Relaxed structures from a DFT study of Ta on Mo's site at the coherent twin boundary on (112) in Mo (Im-3m)

They can include metastable forms and reference structures, such as a clean host or a free molecule. Learned potentials proposed many of the starting structures, and made any amorphous part.

A guest at one site (Mo167Ta), relaxed in r2SCAN with the slip held:
168
Lattice="0 -8.9119 0 8.1861 4.4559 0 0 0 36.1514" pbc="T T T"
Mo 0.908 -6.684 1.227
Mo 3.638 -6.684 1.226
Mo 0.909 -2.228 1.227
Mo 3.638 -2.228 1.227
Mo 6.365 -2.228 1.226
Mo 6.365 2.228 1.227
Mo 2.727 -4.456 2.512
Mo 5.458 -4.455 2.512
Mo 8.184 -4.456 2.513
Mo 2.727 0 2.512
Mo 5.458 -0.001 2.512
Mo 8.184 0 2.513
Mo 1.826 -6.684 3.799
Mo 1.823 -2.228 3.803
Mo 4.551 -2.228 3.805
Mo 7.283 -2.228 3.807
Mo 4.551 2.228 3.802
Mo 7.281 2.228 3.802
Mo 0.92 -4.452 5.079
Mo 3.651 -4.458 5.077
Mo 6.374 -4.459 5.082
Mo 0.92 -0.004 5.079
Mo 3.651 0.002 5.077
Mo 6.374 0.003 5.082
Mo 2.72 -6.684 6.369
Mo 2.72 -2.228 6.374
Mo 5.444 -2.228 6.367
Mo 8.174 -2.228 6.353
Mo 5.452 2.228 6.366
Mo 8.174 2.228 6.369
Mo 4.553 -4.458 7.625
Mo 7.278 -4.455 7.625
Mo 1.833 -4.439 7.614
Mo 1.833 -0.017 7.614
Mo 4.553 0.002 7.625
Mo 7.278 -0.001 7.625
Ta 0.891 -6.684 8.986
Mo 3.658 -6.684 8.986
Mo 0.897 -2.228 8.986
Mo 3.631 -2.228 8.986
Mo 6.32 -2.228 8.986
Mo 6.364 2.228 8.986
Mo 4.553 -4.458 10.347
Mo 7.278 -4.455 10.347
Mo 4.553 0.002 10.347
Mo 7.278 -0.001 10.347
Mo 1.833 -4.439 10.358
Mo 1.833 -0.017 10.358
Mo 2.72 -6.684 11.603
Mo 2.72 -2.228 11.598
Mo 5.444 -2.228 11.605
Mo 8.174 -2.228 11.619
Mo 5.452 2.228 11.606
Mo 8.174 2.228 11.603
Mo 0.92 -4.452 12.893
Mo 3.651 -4.458 12.895
Mo 6.374 -4.459 12.89
Mo 0.92 -0.004 12.893
Mo 3.651 0.002 12.895
Mo 6.374 0.003 12.89
Mo 1.826 -6.684 14.173
Mo 1.823 -2.228 14.169
Mo 4.551 -2.228 14.167
Mo 7.283 -2.228 14.165
Mo 4.551 2.228 14.17
Mo 7.281 2.228 14.17
Mo 2.727 -4.456 15.46
Mo 5.458 -4.455 15.46
Mo 8.184 -4.456 15.459
Mo 2.727 0 15.46
Mo 5.458 -0.001 15.46
Mo 8.184 0 15.459
Mo 0.908 -6.684 16.745
Mo 3.638 -6.684 16.746
Mo 0.909 -2.228 16.745
Mo 3.638 -2.228 16.745
Mo 6.365 -2.228 16.746
Mo 6.365 2.228 16.745
Mo 1.819 -4.456 18.029
Mo 4.547 -4.456 18.03
Mo 7.277 -4.456 18.029
Mo 1.819 0 18.029
Mo 4.547 0 18.03
Mo 7.277 0 18.029
Mo 0 -6.684 19.313
Mo 2.729 -6.684 19.313
Mo 0 -2.228 19.312
Mo 2.729 -2.228 19.313
Mo 5.458 -2.228 19.313
Mo 5.458 2.228 19.313
Mo 0.911 -4.456 20.599
Mo 3.64 -4.456 20.599
Mo 6.368 -4.456 20.599
Mo 0.911 0 20.599
Mo 3.64 0 20.599
Mo 6.368 0 20.599
Mo 1.815 -6.684 21.889
Mo 1.814 -2.228 21.888
Mo 4.543 -2.228 21.889
Mo 7.272 -2.228 21.888
Mo 4.543 2.228 21.889
Mo 7.272 2.228 21.888
Mo 2.719 -4.456 23.167
Mo 5.448 -4.456 23.167
Mo 8.177 -4.456 23.167
Mo 2.719 0 23.167
Mo 5.448 0 23.167
Mo 8.177 0 23.167
Mo 0.916 -6.684 24.454
Mo 3.645 -6.684 24.453
Mo 0.916 -2.228 24.453
Mo 3.645 -2.228 24.453
Mo 6.373 -2.228 24.453
Mo 6.373 2.228 24.453
Mo 1.815 -4.456 25.706
Mo 4.544 -4.456 25.706
Mo 7.273 -4.456 25.706
Mo 1.815 0 25.706
Mo 4.544 0 25.706
Mo 7.273 0 25.706
Mo 0.012 -6.684 27.062
Mo 2.74 -6.684 27.062
Mo 0.012 -2.228 27.062
Mo 2.74 -2.228 27.062
Mo 5.469 -2.228 27.062
Mo 5.469 2.228 27.062
Mo 1.815 -4.456 28.417
Mo 4.544 -4.456 28.417
Mo 7.273 -4.456 28.417
Mo 1.815 0 28.417
Mo 4.544 0 28.417
Mo 7.273 0 28.417
Mo 0.916 -6.684 29.67
Mo 3.645 -6.684 29.67
Mo 0.916 -2.228 29.67
Mo 3.645 -2.228 29.67
Mo 6.373 -2.228 29.67
Mo 6.373 2.228 29.67
Mo 2.719 -4.456 30.956
Mo 5.448 -4.456 30.956
Mo 8.177 -4.456 30.956
Mo 2.719 0 30.956
Mo 5.448 0 30.956
Mo 8.177 0 30.956
Mo 1.815 -6.684 32.235
Mo 1.814 -2.228 32.235
Mo 4.543 -2.228 32.235
Mo 7.272 -2.228 32.235
Mo 4.543 2.228 32.235
Mo 7.272 2.228 32.235
Mo 0.911 -4.456 33.525
Mo 3.64 -4.456 33.525
Mo 6.368 -4.456 33.525
Mo 0.911 0 33.525
Mo 3.64 0 33.525
Mo 6.368 0 33.525
Mo 0 -6.684 34.81
Mo 2.729 -6.684 34.811
Mo 0 -2.228 34.811
Mo 2.729 -2.228 34.811
Mo 5.458 -2.228 34.811
Mo 5.458 2.228 34.81
Mo 1.819 -4.456 36.094
Mo 4.547 -4.456 36.094
Mo 7.277 -4.456 36.094
Mo 1.819 0 36.094
Mo 4.547 0 36.094
Mo 7.277 0 36.094

A guest at one site (Mo167Ta), relaxed in r2SCAN with the slip held:
168
Lattice="0 -8.9119 0 8.1861 4.4559 0 0 0 36.1514" pbc="T T T"
Mo 0.907 -6.685 1.227
Mo 3.636 -6.684 1.226
Mo 0.907 -2.227 1.227
Mo 3.636 -2.228 1.226
Mo 6.367 -2.228 1.226
Mo 6.367 2.228 1.226
Mo -0.001 -4.456 2.511
Mo 2.726 -4.456 2.513
Mo 5.454 -4.456 2.515
Mo 0.001 0 2.517
Mo 2.729 0 2.507
Mo 5.454 0 2.511
Mo 1.824 -6.681 3.8
Mo 1.824 -2.231 3.8
Mo 4.555 -2.227 3.798
Mo 7.278 -2.226 3.801
Mo 4.555 2.227 3.798
Mo 7.278 2.226 3.801
Mo 0.914 -4.456 5.08
Mo 3.646 -4.456 5.087
Mo 6.374 -4.456 5.082
Mo 0.911 0 5.066
Mo 3.648 0 5.085
Mo 6.382 0 5.075
Mo 2.733 -6.669 6.359
Mo 2.733 -2.243 6.359
Mo 5.453 -2.229 6.368
Mo 8.182 -2.229 6.375
Mo 5.453 2.229 6.368
Mo 8.182 2.229 6.375
Mo 1.833 -4.456 7.631
Mo 4.564 -4.456 7.625
Mo 7.263 -4.456 7.628
Mo 4.599 0 7.617
Mo 7.283 0 7.616
Ta 1.846 0 7.653
Mo 0.896 -6.653 8.998
Mo 3.626 -6.68 8.996
Mo 0.896 -2.258 8.998
Mo 3.626 -2.232 8.996
Mo 6.357 -2.226 8.991
Mo 6.357 2.226 8.991
Mo 4.55 -4.456 10.341
Mo 7.283 -4.456 10.344
Mo 4.537 0 10.339
Mo 7.271 0 10.346
Mo 1.818 -4.456 10.354
Mo 1.812 0 10.396
Mo 2.721 -6.678 11.606
Mo 2.721 -2.234 11.606
Mo 5.448 -2.228 11.6
Mo 8.17 -2.223 11.61
Mo 5.448 2.228 11.6
Mo 8.17 2.223 11.61
Mo 0.914 -4.456 12.891
Mo 3.646 -4.456 12.887
Mo 6.373 -4.456 12.888
Mo 0.918 0 12.889
Mo 3.651 0 12.893
Mo 6.369 0 12.89
Mo 1.823 -6.684 14.171
Mo 1.823 -2.228 14.171
Mo 4.551 -2.228 14.169
Mo 7.28 -2.23 14.168
Mo 4.551 2.228 14.169
Mo 7.28 2.23 14.168
Mo 2.727 -4.456 15.459
Mo 5.456 -4.456 15.458
Mo 8.184 -4.456 15.462
Mo 2.727 0 15.458
Mo 5.458 0 15.459
Mo 8.184 0 15.459
Mo 0.909 -6.684 16.745
Mo 3.639 -6.684 16.745
Mo 0.909 -2.228 16.745
Mo 3.639 -2.228 16.745
Mo 6.366 -2.228 16.746
Mo 6.366 2.228 16.746
Mo 1.82 -4.456 18.028
Mo 4.549 -4.456 18.029
Mo 7.278 -4.456 18.028
Mo 1.821 0 18.03
Mo 4.548 0 18.029
Mo 7.278 0 18.029
Mo 0.002 -6.684 19.312
Mo 2.731 -6.684 19.312
Mo 0.002 -2.228 19.312
Mo 2.731 -2.228 19.312
Mo 5.46 -2.228 19.311
Mo 5.46 2.228 19.311
Mo 0.913 -4.456 20.598
Mo 3.642 -4.456 20.598
Mo 6.37 -4.456 20.598
Mo 0.913 0 20.597
Mo 3.642 0 20.598
Mo 6.37 0 20.598
Mo 1.817 -6.684 21.888
Mo 1.817 -2.228 21.888
Mo 4.545 -2.228 21.888
Mo 7.274 -2.228 21.888
Mo 4.545 2.228 21.888
Mo 7.274 2.228 21.888
Mo 2.721 -4.456 23.166
Mo 5.451 -4.456 23.166
Mo 8.179 -4.456 23.167
Mo 2.721 0 23.166
Mo 5.451 0 23.166
Mo 8.179 0 23.166
Mo 0.918 -6.684 24.452
Mo 3.647 -6.684 24.452
Mo 0.918 -2.228 24.452
Mo 3.647 -2.228 24.452
Mo 6.376 -2.228 24.453
Mo 6.376 2.228 24.453
Mo 1.818 -4.456 25.705
Mo 4.545 -4.456 25.705
Mo 7.274 -4.456 25.705
Mo 1.818 0 25.705
Mo 4.546 0 25.705
Mo 7.275 0 25.706
Mo 0.012 -6.684 27.061
Mo 2.74 -6.684 27.061
Mo 0.012 -2.228 27.061
Mo 2.74 -2.228 27.061
Mo 5.469 -2.228 27.061
Mo 5.469 2.228 27.061
Mo 1.812 -4.456 28.416
Mo 4.542 -4.456 28.416
Mo 7.271 -4.456 28.416
Mo 1.813 0 28.417
Mo 4.543 0 28.416
Mo 7.27 0 28.417
Mo 0.914 -6.684 29.67
Mo 3.642 -6.684 29.669
Mo 0.914 -2.228 29.67
Mo 3.642 -2.228 29.669
Mo 6.371 -2.228 29.67
Mo 6.371 2.228 29.67
Mo 2.717 -4.456 30.956
Mo 5.445 -4.456 30.955
Mo 8.175 -4.456 30.957
Mo 2.717 0 30.955
Mo 5.445 0 30.955
Mo 8.175 0 30.956
Mo 1.812 -6.684 32.234
Mo 1.812 -2.228 32.234
Mo 4.541 -2.228 32.235
Mo 7.269 -2.228 32.234
Mo 4.541 2.228 32.235
Mo 7.269 2.228 32.234
Mo 0.908 -4.456 33.524
Mo 3.637 -4.456 33.524
Mo 6.366 -4.456 33.524
Mo 0.908 0 33.523
Mo 3.636 0 33.524
Mo 6.366 0 33.524
Mo 2.727 -6.684 34.81
Mo 2.727 -2.228 34.81
Mo 5.455 -2.228 34.808
Mo 8.185 -2.228 34.809
Mo 5.455 2.228 34.808
Mo 8.185 2.228 34.809
Mo 1.818 -4.456 36.093
Mo 4.547 -4.456 36.094
Mo 7.273 -4.456 36.092
Mo 1.818 0 36.095
Mo 4.547 0 36.092
Mo 7.274 0 36.093

A guest at one site (Mo167Ta), relaxed in r2SCAN with the slip held:
168
Lattice="0 -8.9119 0 8.1861 4.4559 0 0 0 36.1514" pbc="T T T"
Mo 0.912 -6.684 1.223
Mo 3.639 -6.684 1.226
Mo 0.91 -2.228 1.228
Mo 3.638 -2.228 1.229
Mo 6.369 -2.228 1.229
Mo 6.367 2.228 1.226
Mo -0.001 -4.452 2.511
Mo 2.73 -4.457 2.509
Mo 5.454 -4.458 2.513
Mo -0.001 -0.004 2.511
Mo 2.73 0.001 2.509
Mo 5.454 0.002 2.513
Mo 1.823 -6.684 3.804
Mo 1.822 -2.228 3.809
Mo 4.547 -2.228 3.803
Mo 7.274 -2.228 3.785
Mo 4.552 2.228 3.8
Mo 7.273 2.228 3.802
Mo 3.646 -4.455 5.083
Mo 6.371 -4.459 5.086
Mo 0.922 -4.438 5.074
Mo 0.922 -0.018 5.074
Mo 3.646 -0.001 5.083
Mo 6.371 0.003 5.086
Mo 2.736 -6.684 6.372
Mo 2.724 -2.228 6.378
Mo 5.426 -2.228 6.374
Ta 8.172 -2.228 6.379
Mo 5.437 2.228 6.368
Mo 8.176 2.228 6.376
Mo 1.823 -4.454 7.633
Mo 4.546 -4.458 7.632
Mo 7.265 -4.48 7.643
Mo 1.823 -0.002 7.633
Mo 4.546 0.002 7.632
Mo 7.265 0.024 7.643
Mo 0.905 -6.684 9.01
Mo 3.628 -6.684 8.991
Mo 0.905 -2.228 8.996
Mo 3.628 -2.228 8.993
Mo 6.359 -2.228 8.991
Mo 6.357 2.228 8.983
Mo 4.556 -4.456 10.346
Mo 4.556 0 10.346
Mo 1.83 -4.451 10.352
Mo 7.288 -4.454 10.356
Mo 1.83 -0.005 10.352
Mo 7.288 -0.002 10.356
Mo 2.726 -6.684 11.602
Mo 2.725 -2.228 11.602
Mo 5.455 -2.228 11.599
Mo 8.184 -2.228 11.611
Mo 5.454 2.228 11.599
Mo 8.18 2.228 11.601
Mo 0.924 -4.456 12.89
Mo 3.652 -4.456 12.889
Mo 6.379 -4.456 12.889
Mo 0.924 0 12.89
Mo 3.652 0 12.889
Mo 6.379 0 12.889
Mo 1.827 -6.684 14.169
Mo 1.825 -2.228 14.168
Mo 4.554 -2.228 14.168
Mo 7.283 -2.228 14.167
Mo 4.554 2.228 14.167
Mo 7.282 2.228 14.167
Mo -0.001 -4.456 15.458
Mo 2.729 -4.456 15.458
Mo 5.457 -4.456 15.458
Mo -0.001 0 15.458
Mo 2.729 0 15.458
Mo 5.457 0 15.458
Mo 0.909 -6.684 16.744
Mo 3.638 -6.684 16.744
Mo 0.909 -2.228 16.744
Mo 3.638 -2.228 16.744
Mo 6.366 -2.228 16.744
Mo 6.366 2.228 16.743
Mo 1.819 -4.456 18.028
Mo 4.547 -4.456 18.027
Mo 7.276 -4.456 18.028
Mo 1.819 0 18.028
Mo 4.547 0 18.027
Mo 7.276 0 18.028
Mo -0.001 -6.684 19.311
Mo 2.728 -6.684 19.311
Mo -0.001 -2.228 19.311
Mo 2.728 -2.228 19.311
Mo 5.457 -2.228 19.311
Mo 5.457 2.228 19.311
Mo 0.909 -4.456 20.597
Mo 3.638 -4.456 20.597
Mo 6.366 -4.456 20.597
Mo 0.909 0 20.597
Mo 3.638 0 20.597
Mo 6.366 0 20.597
Mo 1.812 -6.684 21.887
Mo 1.812 -2.228 21.887
Mo 4.541 -2.228 21.887
Mo 7.269 -2.228 21.887
Mo 4.541 2.228 21.887
Mo 7.269 2.228 21.887
Mo 2.716 -4.456 23.165
Mo 5.445 -4.456 23.166
Mo 8.174 -4.456 23.165
Mo 2.716 0 23.165
Mo 5.445 0 23.166
Mo 8.174 0 23.165
Mo 0.913 -6.684 24.452
Mo 3.641 -6.684 24.452
Mo 0.913 -2.228 24.452
Mo 3.641 -2.228 24.451
Mo 6.37 -2.228 24.452
Mo 6.37 2.228 24.452
Mo 1.812 -4.456 25.705
Mo 4.54 -4.456 25.705
Mo 7.269 -4.456 25.705
Mo 1.812 0 25.705
Mo 4.54 0 25.705
Mo 7.269 0 25.705
Mo 0.008 -6.684 27.06
Mo 2.737 -6.684 27.06
Mo 0.008 -2.228 27.06
Mo 2.737 -2.228 27.06
Mo 5.465 -2.228 27.06
Mo 5.465 2.228 27.06
Mo 1.816 -4.456 28.415
Mo 4.545 -4.456 28.416
Mo 7.273 -4.456 28.416
Mo 1.816 0 28.415
Mo 4.545 0 28.416
Mo 7.273 0 28.416
Mo 0.918 -6.684 29.669
Mo 3.647 -6.684 29.669
Mo 0.917 -2.228 29.669
Mo 3.646 -2.228 29.669
Mo 6.375 -2.228 29.67
Mo 6.375 2.228 29.669
Mo 2.722 -4.455 30.956
Mo 5.45 -4.456 30.956
Mo 8.18 -4.456 30.955
Mo 2.722 0 30.956
Mo 5.45 0 30.956
Mo 8.18 0 30.955
Mo 1.817 -6.684 32.234
Mo 1.817 -2.228 32.234
Mo 4.546 -2.228 32.234
Mo 7.274 -2.228 32.234
Mo 4.546 2.228 32.234
Mo 7.275 2.228 32.234
Mo 0.914 -4.456 33.524
Mo 3.642 -4.456 33.523
Mo 6.372 -4.456 33.524
Mo 0.914 0 33.524
Mo 3.642 0 33.523
Mo 6.372 0 33.524
Mo 0.004 -6.684 34.811
Mo 2.733 -6.684 34.809
Mo 0.004 -2.228 34.81
Mo 2.732 -2.228 34.81
Mo 5.46 -2.228 34.809
Mo 5.46 2.228 34.81
Mo 1.821 -4.456 36.094
Mo 4.551 -4.456 36.093
Mo 7.278 -4.455 36.095
Mo 1.821 0 36.094
Mo 4.551 0 36.093
Mo 7.278 -0.001 36.095

A guest at one site (Mo167Ta), relaxed in r2SCAN with the slip held:
168
Lattice="0 -8.9119 0 8.1861 4.4559 0 0 0 36.1514" pbc="T T T"
Ta 0.909 -6.684 1.233
Mo 3.659 -6.684 1.231
Mo 0.909 -2.228 1.233
Mo 3.644 -2.228 1.236
Mo 6.346 -2.228 1.233
Mo 6.36 2.228 1.229
Mo 2.732 -4.454 2.523
Mo 5.456 -4.457 2.524
Mo 2.732 -0.002 2.523
Mo 5.456 0.001 2.524
Mo 8.178 0.019 2.531
Mo 8.178 4.437 2.531
Mo 1.831 -6.684 3.831
Mo 1.831 -2.228 3.816
Mo 4.553 -2.228 3.818
Mo 7.282 -2.228 3.816
Mo 4.559 2.228 3.815
Mo 7.283 2.228 3.811
Mo 0.92 -4.452 5.097
Mo 3.651 -4.454 5.095
Mo 6.376 -4.454 5.098
Mo 0.92 -0.003 5.097
Mo 3.651 -0.002 5.095
Mo 6.376 -0.002 5.098
Mo 2.724 -6.684 6.379
Mo 2.724 -2.228 6.382
Mo 5.452 -2.228 6.383
Mo 8.179 -2.228 6.385
Mo 5.454 2.228 6.379
Mo 8.181 2.228 6.38
Mo 1.825 -4.457 7.635
Mo 4.553 -4.456 7.636
Mo 7.282 -4.456 7.636
Mo 1.825 0.001 7.635
Mo 4.553 0 7.636
Mo 7.282 0 7.636
Mo 0.901 -6.684 8.99
Mo 3.63 -6.684 8.993
Mo 0.899 -2.228 8.991
Mo 3.628 -2.228 8.991
Mo 6.357 -2.228 8.992
Mo 6.357 2.228 8.992
Mo 1.824 -4.456 10.347
Mo 4.553 -4.456 10.348
Mo 7.282 -4.456 10.347
Mo 1.824 0 10.347
Mo 4.553 0 10.348
Mo 7.282 0 10.347
Mo 2.723 -6.684 11.6
Mo 2.723 -2.228 11.6
Mo 5.452 -2.228 11.6
Mo 8.181 -2.228 11.6
Mo 5.452 2.228 11.6
Mo 8.181 2.228 11.6
Mo 0.92 -4.456 12.886
Mo 3.649 -4.456 12.886
Mo 6.377 -4.456 12.887
Mo 0.92 0 12.886
Mo 3.649 0 12.886
Mo 6.377 0 12.887
Mo 1.825 -6.684 14.165
Mo 1.825 -2.228 14.165
Mo 4.553 -2.228 14.165
Mo 7.282 -2.228 14.165
Mo 4.553 2.228 14.165
Mo 7.282 2.228 14.165
Mo -0.001 -4.456 15.455
Mo 2.728 -4.456 15.455
Mo 5.457 -4.456 15.455
Mo -0.001 0 15.455
Mo 2.728 0 15.455
Mo 5.457 0 15.455
Mo 0.909 -6.684 16.741
Mo 3.638 -6.684 16.741
Mo 0.909 -2.228 16.741
Mo 3.638 -2.228 16.741
Mo 6.367 -2.228 16.741
Mo 6.367 2.228 16.741
Mo 1.819 -4.456 18.025
Mo 4.548 -4.456 18.025
Mo 7.277 -4.456 18.025
Mo 1.819 0 18.025
Mo 4.548 0 18.025
Mo 7.277 0 18.025
Mo 0.001 -6.684 19.308
Mo 2.729 -6.684 19.308
Mo 0 -2.228 19.308
Mo 2.729 -2.228 19.308
Mo 5.458 -2.228 19.308
Mo 5.458 2.228 19.308
Mo 0.91 -4.456 20.594
Mo 3.639 -4.456 20.594
Mo 6.368 -4.456 20.594
Mo 0.91 0 20.594
Mo 3.639 0 20.594
Mo 6.368 0 20.594
Mo 1.814 -6.684 21.884
Mo 1.814 -2.228 21.884
Mo 4.542 -2.228 21.884
Mo 7.271 -2.228 21.884
Mo 4.542 2.228 21.884
Mo 7.271 2.228 21.884
Mo 2.718 -4.456 23.163
Mo 5.447 -4.456 23.163
Mo 8.176 -4.456 23.163
Mo 2.718 0 23.163
Mo 5.447 0 23.163
Mo 8.176 0 23.163
Mo 0.915 -6.684 24.449
Mo 3.643 -6.684 24.449
Mo 0.915 -2.228 24.449
Mo 3.643 -2.228 24.449
Mo 6.372 -2.228 24.449
Mo 6.372 2.228 24.449
Mo 1.813 -4.456 25.702
Mo 4.542 -4.456 25.702
Mo 7.271 -4.456 25.702
Mo 1.813 0 25.702
Mo 4.542 0 25.702
Mo 7.271 0 25.702
Mo 0.009 -6.684 27.057
Mo 2.738 -6.684 27.058
Mo 0.01 -2.228 27.058
Mo 2.738 -2.228 27.058
Mo 5.467 -2.228 27.058
Mo 5.467 2.228 27.058
Mo 1.814 -4.456 28.413
Mo 4.543 -4.456 28.412
Mo 7.272 -4.456 28.413
Mo 1.814 0 28.413
Mo 4.543 0 28.412
Mo 7.272 0 28.413
Mo 0.915 -6.684 29.668
Mo 3.644 -6.684 29.666
Mo 0.915 -2.228 29.667
Mo 3.644 -2.228 29.667
Mo 6.371 -2.228 29.665
Mo 6.372 2.228 29.667
Mo 2.718 -4.456 30.953
Mo 5.448 -4.456 30.953
Mo 8.175 -4.455 30.954
Mo 2.718 0 30.953
Mo 5.448 0 30.953
Mo 8.175 -0.001 30.954
Mo 1.815 -6.684 32.228
Mo 1.813 -2.228 32.234
Mo 4.541 -2.228 32.234
Mo 7.271 -2.228 32.235
Mo 4.542 2.228 32.231
Mo 7.271 2.228 32.232
Mo 0.909 -4.453 33.52
Mo 3.641 -4.458 33.519
Mo 6.364 -4.459 33.522
Mo 0.909 -0.003 33.52
Mo 3.641 0.002 33.519
Mo 6.364 0.003 33.522
Mo 2.729 -6.684 34.809
Mo 2.728 -2.228 34.814
Mo 5.452 -2.228 34.809
Mo 8.179 -2.228 34.79
Mo 5.458 2.228 34.806
Mo 8.18 2.228 34.809
Mo 4.548 -4.455 36.094
Mo 7.273 -4.458 36.096
Mo 1.826 -4.437 36.087
Mo 1.826 -0.019 36.087
Mo 4.548 -0.001 36.094
Mo 7.273 0.002 36.096

A guest at one site (Mo167Ta), relaxed in r2SCAN with the slip held:
168
Lattice="0 -8.9119 0 8.1861 4.4559 0 0 0 36.1514" pbc="T T T"
Mo 0.902 -6.665 1.245
Mo 3.641 -6.682 1.236
Mo 0.902 -2.246 1.245
Mo 3.641 -2.23 1.236
Mo 6.366 -2.227 1.237
Mo 6.366 2.227 1.237
Mo 0 -4.456 2.52
Mo 2.735 -4.456 2.526
Mo 5.457 -4.456 2.528
Mo 0 0 2.526
Mo 2.736 0 2.542
Mo 5.462 0 2.525
Mo 1.825 -6.681 3.818
Mo 1.825 -2.231 3.818
Mo 4.557 -2.231 3.816
Mo 7.28 -2.229 3.819
Mo 4.557 2.231 3.816
Mo 7.28 2.229 3.819
Mo 0.92 -4.456 5.093
Mo 3.649 -4.456 5.095
Mo 6.378 -4.456 5.096
Mo 0.918 0 5.098
Mo 3.648 0 5.092
Mo 6.378 0 5.093
Mo 2.724 -6.684 6.381
Mo 2.724 -2.228 6.381
Mo 5.451 -2.228 6.382
Mo 8.181 -2.228 6.382
Mo 5.451 2.228 6.382
Mo 8.181 2.228 6.382
Mo 1.824 -4.456 7.635
Mo 4.553 -4.456 7.635
Mo 7.281 -4.456 7.635
Mo 1.825 0 7.634
Mo 4.553 0 7.636
Mo 7.28 0 7.635
Mo 0.9 -6.684 8.991
Mo 3.628 -6.684 8.991
Mo 0.9 -2.228 8.991
Mo 3.628 -2.228 8.991
Mo 6.357 -2.228 8.992
Mo 6.357 2.228 8.992
Mo 1.825 -4.456 10.346
Mo 4.553 -4.456 10.346
Mo 7.282 -4.456 10.347
Mo 1.824 0 10.347
Mo 4.554 0 10.346
Mo 7.282 0 10.346
Mo 2.724 -6.684 11.599
Mo 2.724 -2.228 11.599
Mo 5.452 -2.228 11.599
Mo 8.181 -2.228 11.6
Mo 5.452 2.228 11.599
Mo 8.181 2.228 11.6
Mo 0.92 -4.456 12.886
Mo 3.649 -4.456 12.886
Mo 6.377 -4.456 12.886
Mo 0.92 0 12.886
Mo 3.648 0 12.886
Mo 6.377 0 12.886
Mo 1.825 -6.684 14.164
Mo 1.825 -2.228 14.164
Mo 4.553 -2.228 14.164
Mo 7.282 -2.228 14.164
Mo 4.553 2.228 14.164
Mo 7.282 2.228 14.164
Mo 2.728 -4.456 15.454
Mo 5.457 -4.456 15.454
Mo 2.728 0 15.454
Mo 5.457 0 15.454
Mo 8.185 0 15.454
Mo 8.185 4.456 15.454
Mo 0.909 -6.684 16.74
Mo 3.638 -6.684 16.74
Mo 0.909 -2.228 16.74
Mo 3.638 -2.228 16.74
Mo 6.367 -2.228 16.74
Mo 6.367 2.228 16.74
Mo 1.819 -4.456 18.024
Mo 4.548 -4.456 18.024
Mo 7.276 -4.456 18.024
Mo 1.819 0 18.024
Mo 4.548 0 18.024
Mo 7.277 0 18.024
Mo 0 -6.684 19.308
Mo 2.729 -6.684 19.307
Mo 0 -2.228 19.308
Mo 2.729 -2.228 19.307
Mo 5.458 -2.228 19.308
Mo 5.458 2.228 19.308
Mo 0.91 -4.456 20.593
Mo 3.639 -4.456 20.593
Mo 6.368 -4.456 20.593
Mo 0.91 0 20.593
Mo 3.639 0 20.593
Mo 6.368 0 20.593
Mo 1.814 -6.684 21.883
Mo 1.814 -2.228 21.883
Mo 4.542 -2.228 21.883
Mo 7.271 -2.228 21.883
Mo 4.542 2.228 21.883
Mo 7.271 2.228 21.883
Mo 2.718 -4.456 23.162
Mo 5.447 -4.456 23.162
Mo 8.176 -4.456 23.162
Mo 2.718 0 23.162
Mo 5.447 0 23.162
Mo 8.176 0 23.162
Mo 0.915 -6.684 24.448
Mo 3.644 -6.684 24.448
Mo 0.915 -2.228 24.448
Mo 3.644 -2.228 24.448
Mo 6.372 -2.228 24.448
Mo 6.372 2.228 24.448
Mo 1.814 -4.456 25.701
Mo 4.542 -4.456 25.701
Mo 7.271 -4.456 25.702
Mo 1.814 0 25.701
Mo 4.543 0 25.701
Mo 7.271 0 25.702
Mo 0.01 -6.684 27.057
Mo 2.738 -6.684 27.057
Mo 0.01 -2.228 27.057
Mo 2.738 -2.228 27.057
Mo 5.467 -2.228 27.056
Mo 5.467 2.228 27.056
Mo 1.815 -4.456 28.413
Mo 4.544 -4.456 28.412
Mo 7.272 -4.456 28.412
Mo 1.813 0 28.414
Mo 4.544 0 28.412
Mo 7.271 0 28.413
Mo 0.915 -6.684 29.667
Mo 3.644 -6.684 29.666
Mo 0.915 -2.228 29.667
Mo 3.644 -2.228 29.666
Mo 6.374 -2.228 29.666
Mo 6.374 2.228 29.666
Mo 2.718 -4.456 30.954
Mo 5.446 -4.456 30.955
Mo 8.176 -4.456 30.956
Mo 2.72 0 30.95
Mo 5.446 0 30.951
Mo 8.176 0 30.953
Mo 1.813 -6.681 32.23
Mo 1.813 -2.231 32.23
Mo 4.544 -2.227 32.229
Mo 7.268 -2.225 32.231
Mo 4.544 2.227 32.229
Mo 7.268 2.225 32.231
Mo 0.904 -4.456 33.522
Mo 3.638 -4.456 33.527
Mo 6.362 -4.456 33.523
Mo 0.903 0 33.506
Mo 3.639 0 33.522
Mo 6.368 0 33.52
Mo 2.736 -6.665 34.803
Mo 2.736 -2.246 34.803
Mo 5.459 -2.229 34.81
Mo 8.183 -2.226 34.811
Mo 5.459 2.229 34.81
Mo 8.183 2.226 34.811
Mo 1.819 -4.456 36.1
Mo 4.554 -4.456 36.103
Mo 7.256 -4.456 36.101
Ta 1.819 0 36.1
Mo 4.569 0 36.098
Mo 7.271 0 36.096
